Relaxed structures from a DFT study of the aqueous cleavage of the Si-O bond of SiH(SiH3)2-OH (a cluster model of silicon) by HF2⁻; 3 further explicit waters

They can include metastable forms and fragments. Learned potentials proposed many of the starting structures.

The reactants' complex (2 F, 15 H, 4 O and 3 Si atoms, charge -1, singlet), relaxed in B3LYP-D4 in a continuum of water:
24
pbc="F F F"
Si -0.818 1.864 2.113
Si -1.486 1.422 -0.102
Si -3.186 -0.207 -0.088
O -0.197 0.937 -1.039
F 3.781 -0.507 -1.699
F 2.304 -1.89 -2.759
O 1.184 -1.637 1.242
O 2.324 0.668 0.233
O 0.064 -1.676 -1.311
H 0.311 2.832 2.166
H -1.964 2.435 2.873
H -0.388 0.611 2.793
H -2.017 2.683 -0.689
H -4.372 0.324 0.637
H -3.603 -0.577 -1.468
H -2.726 -1.437 0.608
H -0.115 -0.051 -1.214
H 3.053 -1.2 -2.236
H 0.549 -1.383 1.929
H 1.633 -0.792 0.988
H 2.905 0.276 -0.462
H 1.509 0.919 -0.249
H 0.863 -1.806 -1.877
H 0.393 -1.808 -0.391

The products' complex (2 F, 15 H, 4 O and 3 Si atoms, charge -1, singlet), relaxed in B3LYP-D4 in a continuum of water:
24
pbc="F F F"
Si 1.868 0.768 -1.038
Si 0.006 1.864 -0.1
Si -1.838 0.774 0.878
O -1.432 -0.523 -2.839
F 0.915 1.916 1.482
F -0.902 1.847 -1.681
O 1.536 -0.356 2.752
O -0.054 -2.536 -1.418
O 0.167 -2.305 1.37
H 1.686 0.332 -2.45
H 3.043 1.69 -1.019
H 2.267 -0.427 -0.246
H -0.005 3.351 -0.124
H -2.231 -0.445 0.121
H -3.023 1.682 0.846
H -1.641 0.375 2.299
H -0.704 -2.359 1.789
H 1.197 -0.293 3.657
H -1.24 0.366 -2.462
H 1.312 0.508 2.334
H -0.004 -2.333 -0.459
H -0.536 -1.791 -1.836
H 0.643 -1.594 1.866
H -1.031 -0.51 -3.721

An intermediate (2 F, 15 H, 4 O and 3 Si atoms, charge -1, singlet), relaxed in B3LYP-D4 in a continuum of water:
24
pbc="F F F"
Si -2.069 -1.592 -1.698
Si -0.931 0.458 -1.466
Si 1.404 0.498 -1.777
O -0.819 0.332 0.414
F -1.097 0.684 -3.25
F -2.879 0.501 1.591
O 0.701 -1.767 1.356
O 0.708 2.118 1.778
O 2.305 0.057 2.649
H -2.166 -2.392 -0.443
H -3.466 -1.385 -2.183
H -1.405 -2.46 -2.714
H -1.688 1.72 -1.248
H 2.217 0.233 -0.557
H 1.813 -0.509 -2.798
H 1.844 1.824 -2.304
H 3.178 0.115 2.233
H -0.338 -0.467 0.742
H 0.119 1.537 1.228
H 0.256 -2.311 2.023
H 1.131 2.72 1.147
H -1.964 0.415 1.071
H 1.819 0.863 2.342
H 1.327 -1.194 1.864
